Relaxed structures from a DFT study of an extra Cl atom in amorphous Ta4N5

They can include metastable forms, forms that only their symmetry keeps from distorting, and reference structures, such as a clean host or a free molecule. Many lattices were held, and may come from another functional. Learned potentials proposed many of the starting structures, and made any amorphous part.

A cell of the glass with one added Cl atom (1 Cl, 65 N and 52 Ta atoms), relaxed in r2SCAN:
118
Lattice="10.8983 -0.045 0.0814 -0.0471 11.2938 0.0448 0.0775 0.0437 11.3738" pbc="T T T"
Ta 1.496 0.069 0.065
N 10.61 9.847 0.131
N 7.625 1.313 0.151
N 7.787 9.556 0.231
Ta 6.065 2.791 0.345
N 4.366 7.334 0.258
Ta 1.053 8.178 0.466
N 10.253 6.745 0.623
N 4.726 4.346 0.705
Ta 8.501 5.645 0.682
Ta 9.112 0.02 0.835
N 4.661 1.346 0.834
Ta 3.107 2.963 0.835
Ta 6.301 11.068 0.833
Ta 6.489 8.066 0.933
N 2.364 9.649 1.043
N 4.923 9.535 1.135
N 9.692 3.934 1.35
Ta 9.271 8.432 1.351
N 1.408 4.134 1.539
N 1.951 1.241 1.741
Ta 0.094 2.393 1.659
Ta 3.659 11.062 1.988
N 7.242 5.193 2.189
N 1.739 7.344 2.222
Ta 3.744 8.12 2.179
N 9.185 1.488 2.386
N 6.496 2.727 2.456
N 9.21 10.202 2.483
Ta 5.316 4.496 2.775
N 4.043 6.14 2.769
N 5.844 11.203 2.8
Ta 8.383 3.529 2.915
Ta 2.198 5.376 2.997
N 6.156 7.904 2.999
N 3.544 3.401 3.052
Ta 7.356 9.752 3.213
N 9.127 7.871 3.328
Ta 0.188 8.168 3.582
Ta 2.332 1.933 3.683
Ta 7.672 6.571 3.66
N 2.997 0.099 3.84
N 0.32 2.015 3.845
Ta 9.867 0.263 3.919
Ta 6.583 1.341 3.945
N 9.119 5.021 4.043
N 0.256 10.038 4.125
N 3.314 8.243 4.332
N 0.924 6.17 4.406
N 6.066 5.135 4.629
N 7.975 11.208 4.629
N 8.048 2.643 4.755
Ta 4.4 6.496 4.807
N 5.01 1.554 5.031
Ta 3.51 10.053 5.104
Ta 4.356 3.638 5.178
Cl 5.856 9.671 5.186
Ta 10.006 5.831 5.57
N 2.441 2.718 5.674
N 8.097 6.882 5.686
Ta 1.918 7.553 5.738
Ta 1.981 4.792 5.779
N 10.591 7.877 5.768
N 10.269 0.446 5.983
Ta 0.511 2.275 5.984
Ta 0.084 9.923 6.227
N 10.871 4.097 6.271
N 2.061 9.506 6.358
Ta 6.691 5.641 6.533
N 5.412 7.247 6.471
Ta 7.636 2.765 6.631
N 5.723 3.429 6.877
Ta 4.909 1.221 6.987
N 6.798 0.841 7.222
Ta 8.933 8.057 7.179
N 4.165 10.622 7.151
Ta 8.513 11.198 7.174
N 1.972 6.24 7.338
N 8.268 4.549 7.38
Ta 5.398 8.939 7.479
N 7.365 9.457 7.501
N 9.994 6.247 7.839
Ta 3.994 6.326 7.757
N 8.966 1.963 7.927
N 0.748 2.322 8.042
N 0.522 10.754 8.171
Ta 10.064 3.953 8.334
N 3.779 2.122 8.387
Ta 2.306 9.673 8.395
N 6.049 5.654 8.533
Ta 0.763 6.687 8.765
N 3.861 8.23 8.805
Ta 5.368 3.592 8.861
N 3.629 4.694 9.091
Ta 8.117 6.123 9.095
Ta 10.386 1.171 9.222
Ta 2.267 3.168 9.206
N 0.855 4.69 9.241
N 8.881 8.045 9.338
N 8.742 10.997 9.269
Ta 7.21 1.225 9.351
Ta 10.302 9.52 9.451
N 1.141 8.516 9.636
Ta 7.225 9.399 9.592
N 2.836 10.847 9.825
N 7.113 3.279 9.912
Ta 5.585 7.167 9.885
N 5.754 10.927 10.028
Ta 4.262 1.068 10.212
N 9.359 4.85 10.212
Ta 4.316 9.446 10.581
N 2.32 1.891 10.694
Ta 8.991 2.942 10.928
Ta 3.563 5.555 10.905
N 1.82 6.471 10.861
N 7.12 6.444 10.999
N 10.611 1.403 11.293
Ta 0.4 5.063 11.331

A cell of the glass after its guest was taken out (65 N and 52 Ta atoms), relaxed in r2SCAN:
117
Lattice="10.8983 -0.045 0.0814 -0.0471 11.2938 0.0448 0.0775 0.0437 11.3738" pbc="T T T"
Ta 1.461 0.089 0.089
N 7.615 1.299 0.165
N 4.347 7.336 0.241
N 10.558 9.845 0.166
N 7.742 9.546 0.277
Ta 6.046 2.78 0.354
Ta 1.03 8.174 0.474
N 10.251 6.756 0.602
N 4.701 4.333 0.688
Ta 8.502 5.652 0.677
N 4.628 1.348 0.841
Ta 3.083 2.946 0.792
Ta 6.226 11.084 0.788
Ta 9.081 0.024 0.896
Ta 6.472 8.048 0.967
N 2.326 9.665 1.068
N 4.909 9.524 1.157
N 9.701 3.909 1.351
Ta 9.254 8.418 1.395
N 1.4 4.131 1.518
N 1.962 1.276 1.743
Ta 0.093 2.363 1.744
Ta 3.623 11.071 1.986
N 7.246 5.208 2.189
N 1.75 7.331 2.208
Ta 3.706 8.138 2.173
N 9.135 1.474 2.431
N 6.481 2.729 2.454
N 9.087 10.163 2.552
N 4.064 6.169 2.744
Ta 5.307 4.514 2.767
Ta 8.385 3.544 2.916
N 5.795 11.162 2.856
Ta 2.228 5.356 2.991
N 3.529 3.445 3.05
N 6.163 7.973 3.189
N 9.287 7.687 3.305
Ta 7.225 9.798 3.285
Ta 7.702 6.584 3.644
Ta 0.271 8.17 3.59
Ta 2.344 1.951 3.704
N 2.985 0.118 3.852
Ta 6.57 1.377 3.945
N 0.313 1.968 3.86
Ta 9.777 0.236 3.97
N 9.122 4.963 4.088
N 0.208 10.067 4.122
N 3.338 8.255 4.328
N 0.971 6.174 4.414
N 6.096 5.133 4.608
N 7.837 11.073 4.75
N 8.079 2.561 4.756
Ta 4.459 6.541 4.773
N 4.988 1.657 4.951
Ta 3.534 10.06 5.084
Ta 4.342 3.708 5.167
Ta 10.039 5.838 5.56
N 2.437 2.732 5.686
N 8.132 6.887 5.672
Ta 1.963 4.805 5.781
Ta 1.953 7.583 5.781
N 10.637 7.888 5.784
N 10.24 0.435 5.999
Ta 0.51 2.27 5.994
Ta 0.107 9.927 6.232
N 10.863 4.085 6.272
N 5.495 7.339 6.38
N 2.129 9.579 6.4
Ta 6.713 5.645 6.513
Ta 7.676 2.779 6.634
N 4.599 10.587 6.696
Ta 4.982 1.326 6.909
N 5.74 3.441 6.865
N 6.836 0.894 7.226
Ta 8.948 8.058 7.161
Ta 8.512 11.195 7.183
N 2.031 6.206 7.333
N 8.277 4.56 7.395
Ta 5.455 8.938 7.448
N 7.368 9.462 7.452
Ta 4.048 6.329 7.698
N 10.015 6.253 7.839
N 8.984 1.973 7.944
N 0.738 2.307 8.05
N 0.484 10.754 8.21
N 3.787 2.044 8.356
Ta 10.073 3.942 8.351
N 6.062 5.693 8.5
Ta 2.185 9.586 8.47
Ta 0.795 6.665 8.741
Ta 5.372 3.587 8.849
N 3.883 8.26 8.752
N 3.646 4.69 9.057
Ta 8.123 6.126 9.083
Ta 2.301 3.149 9.173
N 0.871 4.673 9.238
Ta 10.385 1.18 9.267
N 8.852 8.049 9.319
N 8.72 11.003 9.288
Ta 7.206 1.232 9.356
Ta 10.236 9.529 9.485
Ta 7.206 9.416 9.623
N 1.069 8.478 9.674
N 2.826 10.802 9.814
N 7.103 3.286 9.926
Ta 5.592 7.165 9.892
N 5.732 10.917 9.968
Ta 4.233 1.039 10.202
N 9.357 4.848 10.217
Ta 4.308 9.425 10.58
N 2.268 1.872 10.654
Ta 8.96 2.941 10.946
Ta 3.566 5.555 10.865
N 1.817 6.465 10.851
N 7.121 6.452 10.998
N 10.581 1.403 11.346
Ta 0.39 5.077 11.314

A cell of the glass with one added Cl atom (1 Cl, 65 N and 52 Ta atoms), relaxed in r2SCAN:
118
Lattice="11.1636 0.2478 0.2012 0.2435 11.2191 0.0495 0.196 0.0477 11.1104" pbc="T T T"
Ta 0.242 10.261 0.065
Ta 1.382 3.395 0.22
N 1.639 8.708 0.175
N 5.854 4.302 0.258
N 0.401 1.244 0.352
N 3.043 4.692 0.627
N 7.953 9.631 0.609
N 5.797 1.26 0.7
N 5.34 6.911 0.683
Ta 3.681 8.386 0.835
Ta 4.458 2.903 0.911
N 0.278 5.163 1.035
Ta 7.095 5.75 1.104
N 10.347 8.824 1.119
Ta 6.539 8.484 1.536
N 8.903 4.783 1.644
N 3.63 10.567 1.616
Ta 2.006 0.936 1.725
N 2.395 6.99 1.81
N 8.087 0.794 1.992
N 0.878 10.553 2.047
N 1.472 2.988 2.201
Ta 0.899 8.393 2.208
Ta 10.205 1.039 2.262
Ta 9.004 9.792 2.418
Ta 9.989 6.633 2.469
Ta 1.755 5.169 2.563
Ta 6.304 1.529 2.727
N 4.105 2.401 2.69
N 4.659 8.385 2.779
N 6.708 6.479 2.917
N 6.676 3.533 3.238
N 7.238 9.413 3.386
Ta 8.582 4.065 3.522
N 10.141 8.372 3.546
N 5.111 0.21 3.635
N 9.86 2.582 3.601
N 3.582 5.137 3.562
Ta 3.837 10.123 3.558
Ta 0.687 2.55 3.942
Ta 3.225 7.216 3.86
N 10.103 11.033 3.921
Ta 5.508 5.103 4.115
N 2.088 8.877 4.086
Ta 1.138 10.784 4.133
N 0.762 4.589 4.247
N 9.301 5.752 4.333
Ta 6.073 7.872 4.262
N 7.382 1.215 4.422
Ta 3.947 1.729 4.604
Ta 10.209 9.429 5.238
Ta 6.67 10.741 5.223
N 3.039 11.227 5.235
N 2.197 2.644 5.319
Ta 9.105 1.266 5.388
Ta 2.684 4.634 5.434
N 5.103 9.341 5.394
Ta 6.484 2.803 5.467
N 11.221 1.266 5.621
N 4.569 3.681 5.568
N 8.584 3.395 5.745
N 5.981 6.26 5.677
Ta 10.806 5.942 5.768
Cl 8.009 7.95 5.905
N 8.637 10.527 5.901
N 3.113 6.785 6.006
N 11.317 7.743 5.965
Ta 7.86 5.441 6.091
N 5.128 1.143 6.259
Ta 1.848 8.525 6.323
Ta 1.708 1.149 6.6
N 1.092 4.933 6.831
Ta 4.779 7.758 6.775
Ta 4.176 10.433 6.994
N 6.543 10.374 7.288
N 9.507 6.201 7.371
N 10.473 9.612 7.421
N 2.064 10.299 7.432
N 8.692 1.113 7.543
Ta 4.387 3.36 7.628
Ta 6.495 1.221 7.848
Ta 8.778 3.134 7.792
N 7.362 4.687 8.029
Ta 2.681 5.863 8.044
Ta 8.538 10.312 7.995
N 2.77 2.286 8.071
N 1.497 7.645 8.147
Ta 10.618 7.689 8.207
N 0.451 1.466 8.293
Ta 1.038 3.582 8.35
N 6.023 7.615 8.46
Ta 11.36 10.973 8.544
Ta 7.75 6.704 8.574
N 4.443 5.038 8.702
N 10.18 3.965 9.048
N 8.818 8.443 9.041
N 5.443 2.398 9.121
Ta 5.823 9.52 9.126
N 4.062 10.753 9.16
Ta 2.477 9.163 9.294
N 7.231 11.007 9.515
Ta 6.838 3.627 9.648
Ta 2.118 1.057 9.667
N 1.603 4.91 9.673
N 3.423 7.304 10.05
N 10.036 11.18 10.026
N 8.348 2.474 10.124
Ta 10.372 2.179 10.197
N 10.885 7.016 10.181
N 8.266 6 10.401
Ta 4.542 5.743 10.636
Ta 10.19 5.177 10.913
Ta 1.644 6.618 11.017
N 3.22 1.953 11.116
Ta 9.156 7.962 11.063
Ta 4.707 11.343 11.137
Ta 8.146 0.474 11.157
N 5.575 9.434 11.162

A cell of the glass after its guest was taken out (65 N and 52 Ta atoms), relaxed in r2SCAN:
117
Lattice="11.1636 0.2478 0.2012 0.2435 11.2191 0.0495 0.196 0.0477 11.1104" pbc="T T T"
Ta 0.246 10.321 0.071
Ta 1.38 3.399 0.239
N 1.634 8.727 0.173
N 5.867 4.3 0.26
N 0.4 1.306 0.404
N 3.055 4.69 0.633
N 7.974 9.634 0.587
N 5.359 6.926 0.655
N 5.82 1.235 0.761
Ta 3.673 8.393 0.81
Ta 4.481 2.883 0.964
N 0.296 5.182 1.043
Ta 7.101 5.78 1.056
N 10.365 8.875 1.091
Ta 6.541 8.52 1.476
N 8.904 4.79 1.591
N 3.637 10.584 1.615
Ta 2.015 0.957 1.755
N 2.414 7.013 1.81
N 8.096 0.754 2.038
N 0.868 10.567 2.079
N 1.486 3.013 2.212
Ta 0.918 8.405 2.197
Ta 10.21 1.018 2.324
Ta 10.015 6.614 2.445
Ta 9.045 9.792 2.405
Ta 1.819 5.187 2.572
N 4.081 2.315 2.722
Ta 6.339 1.464 2.803
N 4.674 8.376 2.754
N 6.761 6.449 2.893
N 6.639 3.456 3.287
N 7.24 9.362 3.294
Ta 8.552 4.115 3.433
N 3.667 5.127 3.54
N 10.136 8.337 3.514
Ta 3.827 10.104 3.549
N 9.888 2.666 3.577
N 5.13 0.16 3.701
Ta 3.265 7.2 3.884
Ta 0.745 2.574 3.962
N 10.064 10.99 4.033
N 2.095 8.878 4.073
Ta 5.604 5.13 4.198
Ta 6.116 7.875 4.206
Ta 1.148 10.83 4.155
N 0.806 4.61 4.255
N 9.331 5.749 4.299
N 7.399 1.08 4.623
Ta 3.961 1.707 4.672
Ta 10.11 9.359 5.222
Ta 6.69 10.579 5.232
Ta 9.25 1.494 5.292
N 3.032 11.213 5.251
N 2.233 2.665 5.357
Ta 2.708 4.683 5.44
N 5.059 9.289 5.367
Ta 6.476 2.793 5.5
N 11.269 1.309 5.64
N 4.616 3.783 5.609
N 8.6 3.383 5.747
Ta 10.833 5.991 5.707
N 6.302 6.463 5.688
N 11.339 7.799 5.922
N 8.2 9.348 5.863
N 3.126 6.819 6.026
Ta 7.983 5.33 6.083
Ta 1.836 8.603 6.308
N 5.04 1.333 6.444
Ta 1.732 1.168 6.67
N 1.069 5.004 6.837
Ta 4.814 7.758 6.754
Ta 4.156 10.463 6.986
N 9.393 6.406 7.235
N 6.373 10.417 7.266
N 8.707 0.854 7.416
N 10.426 9.649 7.36
N 1.952 10.343 7.484
Ta 4.359 3.353 7.641
Ta 8.757 2.942 7.803
Ta 8.405 10.096 7.79
Ta 6.478 1.19 7.928
N 7.399 4.655 7.991
N 2.721 2.353 8.124
Ta 2.686 5.916 8.053
N 1.492 7.697 8.125
Ta 10.621 7.764 8.147
N 0.419 1.537 8.291
Ta 1.002 3.641 8.328
N 6.074 7.643 8.421
Ta 11.129 11.107 8.496
Ta 7.771 6.678 8.565
N 4.427 5.045 8.715
N 10.133 3.986 9.043
N 8.806 8.452 9.027
Ta 5.778 9.516 9.13
N 5.452 2.413 9.161
N 4.021 10.775 9.164
Ta 2.428 9.2 9.287
N 7.225 10.944 9.488
Ta 6.875 3.638 9.634
Ta 2.089 1.069 9.679
N 1.533 4.934 9.692
N 3.421 7.312 10.032
N 8.329 2.41 10.123
N 10.057 11.262 10.144
Ta 10.384 2.233 10.238
N 10.904 7.08 10.155
N 8.307 6.018 10.366
Ta 4.547 5.729 10.64
Ta 10.273 5.224 10.837
Ta 1.65 6.638 11.024
Ta 9.19 7.992 11.022
Ta 4.456 0.154 11.091
N 3.231 1.965 11.128
Ta 8.114 0.493 11.169
N 5.568 9.456 11.158

A cell of the glass after its guest was taken out (65 N and 52 Ta atoms), relaxed in r2SCAN:
117
Lattice="11.1636 0.2478 0.2012 0.2435 11.2191 0.0495 0.196 0.0477 11.1104" pbc="T T T"
Ta 1.38 3.403 0.241
N 5.875 4.283 0.232
N 1.585 8.742 0.172
Ta 11.362 10.57 0.296
N 0.388 1.304 0.409
N 5.311 6.898 0.649
N 3.083 4.644 0.661
N 7.888 9.62 0.678
N 5.816 1.23 0.781
Ta 3.623 8.41 0.79
Ta 4.468 2.88 0.96
N 0.321 5.172 1.021
Ta 7.101 5.782 1.023
N 10.32 8.852 1.158
N 8.9 4.799 1.579
Ta 6.43 8.448 1.583
N 3.628 10.607 1.59
Ta 1.996 0.968 1.77
N 2.389 7.005 1.751
N 8.068 0.764 2.082
N 0.845 10.583 2.084
N 1.475 3.016 2.222
Ta 0.92 8.405 2.203
Ta 10.187 1.04 2.318
Ta 10.045 6.669 2.372
Ta 9.035 9.84 2.416
Ta 1.861 5.197 2.555
N 4.082 2.338 2.727
N 4.572 8.371 2.688
Ta 6.324 1.483 2.839
N 6.758 6.479 2.861
N 6.639 3.495 3.328
Ta 8.563 4.142 3.438
N 7.216 9.267 3.365
Ta 3.833 10.103 3.534
N 9.857 2.669 3.606
N 3.753 5.27 3.565
N 9.969 8.31 3.582
N 5.105 0.166 3.681
Ta 3.201 7.284 3.804
Ta 0.713 2.614 3.977
N 10.055 10.993 4.044
N 2.052 8.932 4.053
N 0.809 4.665 4.24
Ta 5.713 5.188 4.242
Ta 7.856 7.487 4.221
Ta 1.136 10.855 4.153
N 9.306 5.855 4.278
N 7.313 0.985 4.723
Ta 3.931 1.721 4.672
Ta 6.657 10.338 5.072
Ta 9.18 1.443 5.304
N 4.952 9.264 5.286
Ta 10.134 9.368 5.278
N 3.004 11.245 5.255
N 2.217 2.699 5.375
Ta 2.758 4.703 5.427
Ta 6.452 2.78 5.518
N 11.243 1.335 5.634
N 4.634 3.824 5.587
N 6.445 6.622 5.568
N 8.566 3.329 5.77
Ta 10.858 5.962 5.799
N 8.216 9.111 5.841
N 11.343 7.8 5.929
N 3.202 6.873 5.979
Ta 8.062 5.278 6.109
Ta 1.876 8.583 6.331
N 4.959 1.405 6.48
Ta 4.931 7.792 6.62
Ta 1.689 1.175 6.668
N 1.149 5.031 6.847
Ta 4.123 10.49 6.969
N 6.349 10.397 7.172
N 9.415 6.445 7.308
N 8.654 0.837 7.42
N 10.404 9.68 7.372
N 1.93 10.356 7.492
Ta 4.322 3.327 7.619
Ta 8.343 10.069 7.728
Ta 8.764 2.922 7.841
Ta 6.426 1.157 7.908
N 7.456 4.67 8.034
Ta 2.738 5.915 8.049
N 2.669 2.344 8.131
N 1.5 7.688 8.116
Ta 10.605 7.801 8.183
N 0.362 1.545 8.303
Ta 0.979 3.647 8.334
N 6.068 7.655 8.355
Ta 11.082 11.111 8.523
Ta 7.775 6.7 8.557
N 4.477 5.01 8.712
N 8.772 8.509 9.048
N 10.119 3.993 9.075
Ta 5.757 9.503 9.107
N 5.39 2.349 9.16
N 4 10.759 9.156
Ta 2.389 9.232 9.302
N 7.184 10.932 9.466
Ta 6.804 3.598 9.59
Ta 2.049 1.073 9.691
N 1.559 4.948 9.677
N 3.384 7.288 10
N 8.289 2.402 10.127
N 10.885 7.119 10.177
N 10.014 11.262 10.172
Ta 10.343 2.24 10.272
N 8.315 6.093 10.38
Ta 4.527 5.714 10.644
Ta 10.258 5.231 10.833
Ta 1.601 6.659 10.988
Ta 9.133 8.031 11.025
Ta 4.465 0.145 11.072
N 3.22 1.947 11.131
N 5.545 9.415 11.144
Ta 8.062 0.497 11.201

A cell of the glass after its guest was taken out (65 N and 52 Ta atoms), relaxed in r2SCAN:
117
Lattice="11.1636 0.2478 0.2012 0.2435 11.2191 0.0495 0.196 0.0477 11.1104" pbc="T T T"
Ta 1.372 3.4 0.24
N 5.841 4.29 0.225
N 1.564 8.734 0.173
Ta 11.317 10.55 0.283
N 0.371 1.328 0.402
N 3.052 4.667 0.647
N 7.844 9.687 0.553
N 5.244 6.862 0.68
N 5.855 1.388 0.832
Ta 3.591 8.388 0.796
Ta 4.462 2.884 0.975
N 0.304 5.143 1.042
Ta 7.102 5.723 1.034
N 10.269 8.852 1.108
N 3.715 10.663 1.517
N 8.897 4.782 1.602
Ta 6.415 8.375 1.57
Ta 2.014 0.928 1.732
N 2.366 7.011 1.783
N 0.857 10.578 2.045
N 8.061 0.75 2.083
N 1.513 2.99 2.228
Ta 0.877 8.406 2.186
Ta 10.207 1.046 2.321
Ta 10.013 6.673 2.341
Ta 8.957 9.844 2.327
Ta 1.854 5.195 2.563
N 4.563 8.357 2.689
N 4.132 2.377 2.766
N 6.715 6.472 2.849
Ta 6.327 1.503 2.889
N 6.67 3.514 3.345
N 7.169 9.31 3.311
Ta 8.585 4.123 3.487
N 9.898 8.337 3.506
Ta 3.86 10.114 3.467
N 9.863 2.638 3.623
N 3.73 5.298 3.611
N 5.112 0.176 3.713
Ta 3.209 7.309 3.842
Ta 0.719 2.584 3.969
N 2.092 8.957 4.04
N 10.077 10.993 3.974
Ta 1.172 10.851 4.115
N 0.788 4.646 4.225
Ta 7.843 7.512 4.162
Ta 5.712 5.169 4.253
N 9.291 5.873 4.283
N 7.335 0.979 4.727
Ta 3.963 1.71 4.697
Ta 6.636 10.291 5.092
Ta 10.174 9.38 5.223
Ta 9.186 1.367 5.327
N 4.956 9.249 5.324
N 3.062 11.236 5.283
N 2.227 2.694 5.357
Ta 2.737 4.687 5.424
Ta 6.479 2.797 5.543
N 11.276 1.283 5.637
N 4.626 3.805 5.611
N 6.432 6.632 5.564
N 11.42 7.781 5.722
N 8.22 9.036 5.686
N 8.59 3.33 5.763
Ta 10.886 5.994 5.779
N 3.246 6.882 6.017
Ta 8.037 5.323 6.097
Ta 1.834 8.613 6.339
N 5.034 1.34 6.477
Ta 1.728 1.137 6.666
Ta 4.939 7.823 6.725
N 1.135 5.05 6.842
Ta 4.172 10.454 7.088
N 9.414 6.477 7.259
N 10.595 9.628 7.298
Ta 8.503 10.104 7.376
N 6.4 10.269 7.396
N 8.618 0.881 7.456
N 1.93 10.364 7.47
Ta 4.304 3.33 7.625
Ta 8.755 2.947 7.839
Ta 6.419 1.11 7.958
N 7.401 4.65 7.968
N 2.667 2.318 8.127
Ta 2.701 5.915 8.058
N 1.451 7.689 8.09
N 0.365 1.54 8.325
Ta 0.983 3.632 8.336
Ta 10.55 7.817 8.271
N 6.059 7.649 8.477
Ta 11.07 11.109 8.536
Ta 7.759 6.647 8.556
N 4.449 5.029 8.679
N 10.119 4.011 9.04
N 8.656 8.655 8.975
N 5.362 2.407 9.138
N 3.837 10.79 9.227
Ta 2.352 9.229 9.303
Ta 6.781 3.632 9.577
Ta 6.699 9.254 9.591
Ta 2.004 1.071 9.705
N 1.525 4.952 9.686
N 6.775 11.286 9.805
N 3.342 7.302 9.989
N 8.282 2.457 10.107
N 10.851 7.105 10.169
N 9.961 11.299 10.165
Ta 10.329 2.253 10.267
N 8.302 5.987 10.363
Ta 4.502 5.732 10.627
Ta 10.249 5.204 10.825
Ta 4.853 11.351 10.929
Ta 1.584 6.643 11.012
Ta 9.059 7.98 11.002
N 3.252 1.905 11.121
Ta 7.974 0.589 11.206
N 5.502 9.36 11.161

A cell of the glass after its guest was taken out (65 N and 52 Ta atoms), relaxed in r2SCAN:
117
Lattice="11.1636 0.2478 0.2012 0.2435 11.2191 0.0495 0.196 0.0477 11.1104" pbc="T T T"
Ta 1.389 3.4 0.237
N 5.822 4.321 0.243
N 1.627 8.731 0.18
N 0.406 1.336 0.408
N 7.872 9.688 0.414
N 3.032 4.723 0.637
N 5.273 6.877 0.721
N 5.853 1.44 0.784
Ta 3.649 8.385 0.841
Ta 4.457 2.906 0.969
N 10.315 8.946 0.962
N 0.279 5.144 1.05
Ta 7.076 5.723 1.122
Ta 6.503 8.458 1.464
N 3.734 10.645 1.545
N 8.884 4.766 1.638
Ta 2.043 0.936 1.741
N 2.383 7.024 1.836
N 8.073 0.712 1.997
N 0.88 10.569 2.045
N 1.507 2.998 2.223
Ta 0.859 8.413 2.155
Ta 10.229 1.032 2.342
Ta 8.974 9.812 2.274
Ta 10.011 6.524 2.494
Ta 1.815 5.186 2.579
N 4.082 2.325 2.736
Ta 6.295 1.488 2.819
N 4.695 8.381 2.797
N 6.742 6.494 2.92
N 7.225 9.379 3.163
N 6.606 3.511 3.27
N 10.082 8.346 3.365
Ta 8.542 4.051 3.52
Ta 3.846 10.13 3.503
N 9.871 2.606 3.62
N 3.662 5.182 3.571
N 5.122 0.173 3.732
Ta 3.267 7.248 3.905
Ta 0.709 2.546 3.962
N 10.064 10.96 3.973
N 2.1 8.904 4.061
Ta 1.162 10.816 4.126
N 0.799 4.598 4.248
Ta 5.609 5.159 4.222
N 9.325 5.728 4.336
Ta 6.235 7.977 4.29
N 7.412 1.134 4.494
Ta 3.967 1.712 4.674
Ta 10.034 9.301 5.142
N 2.216 2.655 5.348
N 3.083 11.21 5.281
Ta 9.145 1.265 5.413
Ta 2.706 4.661 5.429
N 5.102 9.277 5.434
Ta 6.672 10.701 5.369
Ta 6.512 2.801 5.479
N 11.279 1.241 5.631
N 4.603 3.708 5.605
N 8.071 9.117 5.631
Ta 10.858 5.989 5.731
N 6.32 6.478 5.711
N 11.37 7.769 5.72
N 8.609 3.338 5.764
N 3.182 6.842 6.035
Ta 7.968 5.342 6.059
N 5.204 1.132 6.349
Ta 1.779 8.6 6.311
Ta 1.747 1.114 6.648
N 1.091 5.023 6.832
Ta 4.842 7.773 6.889
Ta 4.181 10.383 7.121
N 9.399 6.439 7.224
N 10.585 9.605 7.241
Ta 8.542 10.166 7.352
N 1.936 10.331 7.467
N 8.811 0.922 7.552
Ta 4.369 3.395 7.648
N 6.407 10.252 7.58
Ta 8.817 3.014 7.819
Ta 6.522 1.125 7.936
N 7.397 4.63 7.957
Ta 2.666 5.941 8.042
N 2.75 2.32 8.099
N 1.425 7.689 8.107
Ta 10.539 7.79 8.242
N 0.441 1.537 8.313
Ta 1.05 3.633 8.331
N 6.095 7.609 8.53
Ta 11.067 11.129 8.486
Ta 7.786 6.632 8.588
N 4.436 5.1 8.658
N 10.177 4.017 9.035
N 8.695 8.603 8.982
N 5.47 2.486 9.078
N 3.84 10.79 9.24
Ta 2.373 9.19 9.294
Ta 6.869 3.682 9.635
Ta 6.77 9.322 9.552
Ta 2.058 1.061 9.675
N 1.591 4.934 9.682
N 6.734 11.36 9.838
N 3.392 7.349 10.021
N 8.354 2.489 10.106
Ta 10.403 2.256 10.25
N 10.86 7.028 10.159
N 10.014 11.328 10.161
N 8.258 5.919 10.391
Ta 4.514 5.768 10.622
Ta 10.203 5.185 10.885
Ta 4.856 11.349 10.943
Ta 1.639 6.626 11.047
Ta 9.128 7.96 11.006
Ta 7.993 0.6 11.139
N 3.269 1.918 11.103
N 5.512 9.358 11.103
Ta 0.424 10.379 11.153

A cell of the glass with one added Cl atom (1 Cl, 65 N and 52 Ta atoms), relaxed in r2SCAN:
118
Lattice="11.4578 0.0755 -0.0784 0.0746 11.0263 -0.0759 -0.0789 -0.076 11.0974" pbc="T T T"
N 3.619 3.123 0.036
Ta 6.355 7.676 0.119
Ta 10.884 4.894 0.249
Ta 4.4 5.279 0.235
N 0.365 6.646 0.271
Ta 9.758 10.066 0.256
Ta 0.909 8.635 0.416
N 8.137 8.566 0.534
N 6.543 0.84 0.67
Ta 3.839 8.794 0.66
N 3.691 10.794 0.701
N 1.433 1.624 0.772
Ta 5.491 2.592 0.896
N 10.413 0.969 1.104
N 6.314 5.921 1.147
Ta 10.002 7.497 1.141
Ta 8.493 1.94 1.236
N 1.2 4.134 1.323
Ta 8.229 5.035 1.665
N 9.908 3.893 1.811
N 2.516 7.894 1.796
N 0.987 10.038 1.846
N 5.644 8.74 1.926
N 3.505 5.382 2.047
Ta 1.489 6.116 1.976
Ta 0.013 2.54 2.15
N 6.903 3.318 2.079
Ta 2.985 3.431 2.239
Ta 5.195 10.926 2.176
N 4.141 1.744 2.296
N 9.758 9.403 2.29
Ta 2.29 0.466 2.395
Ta 7.697 8.732 2.602
N 8.716 6.883 2.759
Ta 5.611 4.838 2.899
Ta 11.001 10.955 2.957
Cl 7.478 0.064 3.076
N 9.257 1.842 3.28
Ta 1.535 8.809 3.426
Ta 10.281 5.281 3.465
N 7.78 4.873 3.747
N 0.762 6.14 3.759
Ta 10.342 8.122 3.949
Ta 5.195 8.437 3.978
Ta 7.41 2.822 4.128
N 11.393 3.586 4.14
N 2.871 3.453 4.206
N 5.419 6.428 4.172
N 1.396 10.83 4.175
Ta 4.608 1.871 4.344
N 5.204 10.639 4.303
Ta 1.393 2.008 4.618
N 8.502 8.762 4.628
Ta 7.624 6.779 4.699
N 3.256 8.515 4.684
N 5.487 3.737 4.8
Ta 9.983 1.964 5.083
Ta 3.301 10.509 5.112
N 9.842 6.399 5.298
N 0.577 8.37 5.314
Ta 7.186 10.137 5.306
Ta 1.103 4.926 5.43
N 6.515 1.525 5.732
Ta 11.453 10.448 5.736
N 3.112 1.532 5.815
N 8.619 3.383 5.764
N 6.122 8.268 5.816
N 9.214 0.224 5.916
N 3.005 5.676 5.911
Ta 3.416 3.614 6.23
Ta 5.21 6.236 6.245
Ta 2.349 7.484 6.198
N 0.292 1.434 6.323
N 7.158 5.688 6.378
Ta 6.584 3.575 6.614
Ta 11.028 7.351 6.809
N 1.965 10.135 6.841
N 11.377 4.829 6.924
Ta 9.288 4.921 6.92
N 4.537 10.583 7.064
N 7.291 10.083 7.302
N 4.887 4.606 7.48
N 10.76 9.435 7.464
N 4.151 7.529 7.583
Ta 2.952 0.843 7.723
Ta 5.952 1.005 7.685
Ta 0.241 2.853 7.823
Ta 9.207 10.817 7.787
Ta 5.582 9.14 7.854
N 9.569 6.722 8.049
N 1.28 7.449 8.016
N 2.376 2.939 8.103
N 8.008 4.179 8.336
N 10.422 1.281 8.48
Ta 1.107 9.516 8.617
N 7.695 1.163 8.845
Ta 4.318 3.36 8.939
Ta 2.981 7.016 9.102
N 4.49 1.28 9.22
Ta 9.052 2.641 9.233
N 1.712 0.366 9.265
N 6.985 6.883 9.423
N 8.731 9.64 9.486
Ta 8.806 7.594 9.577
N 11.046 3.512 9.744
N 2.849 5.112 9.72
N 5.679 9.306 9.879
Ta 7.363 4.934 10.005
N 2.358 8.672 10.095
Ta 7.055 10.746 10.062
N 11.376 10.069 10.197
Ta 11.367 1.089 10.329
Ta 1.633 3.558 10.351
N 5.689 3.93 10.378
Ta 2.953 1.069 10.614
N 4.348 7.067 10.65
N 9.017 5.922 10.937
N 8.233 3.294 10.988
